Relaxed surfaces of Mg2Ti7O15 (P21/m)

Miller indices refer to the conventional cell with roughly a = 5.2 Å, b = 10.0 Å, c = 10.6 Å, beta = 96.1°. A slab's termination, or an adsorbate's site, needn't be the most stable one. Unless it was free, the lattice is the bulk crystal's, which may come from another functional.

A (001) slab with H added as an adsorbate (HMg4O30Ti14, net moment 2.8 μB), relaxed in RPBE with the first 32 atoms held:
49
Lattice="5.2947 0 0 0 10.2099 0 0 0 24.0428" pbc="T T F"
O 0.071 5.664 6.182
O 0.071 9.651 6.182
O 4.653 2.552 6.474
Mg 4.407 7.657 6.616
Ti 4.036 0.684 6.865
Ti 4.036 4.421 6.865
O 2.984 6.217 6.865
O 2.984 9.098 6.865
O 2.174 1.207 7.348
O 2.174 3.898 7.348
Ti 1.383 5.776 7.586
Ti 1.383 9.539 7.586
Ti 0.865 2.552 7.881
O 0.642 7.657 7.949
O 5.04 0.765 8.421
O 5.04 4.34 8.421
O 1.674 5.751 9.602
O 1.674 9.564 9.602
O 0.893 2.552 9.947
Mg 0.59 7.657 10.028
Ti 0.066 0.661 10.408
Ti 0.066 4.444 10.408
O 4.498 6.25 10.53
O 4.498 9.065 10.53
O 3.71 1.145 11.013
O 3.71 3.96 11.013
Ti 2.848 5.766 11.135
Ti 2.848 9.549 11.135
Mg 2.324 2.552 11.515
O 2.021 7.657 11.596
O 1.24 0.646 11.941
O 1.24 4.459 11.941
O 3.157 5.825 13.1
O 3.074 9.449 13.181
O 2.275 2.566 13.569
Ti 2.036 7.683 13.638
Ti 1.609 0.655 13.942
Ti 1.53 4.42 13.967
O 0.717 6.306 14.134
O 0.733 8.993 14.199
Ti 4.167 5.805 14.639
O 5.247 1.111 14.655
O 5.238 3.987 14.703
Ti 4.291 9.637 14.842
Mg 3.803 2.569 14.951
O 3.46 7.577 14.965
O 2.838 0.68 15.335
O 2.84 4.55 15.342
H 4.486 9.281 16.508
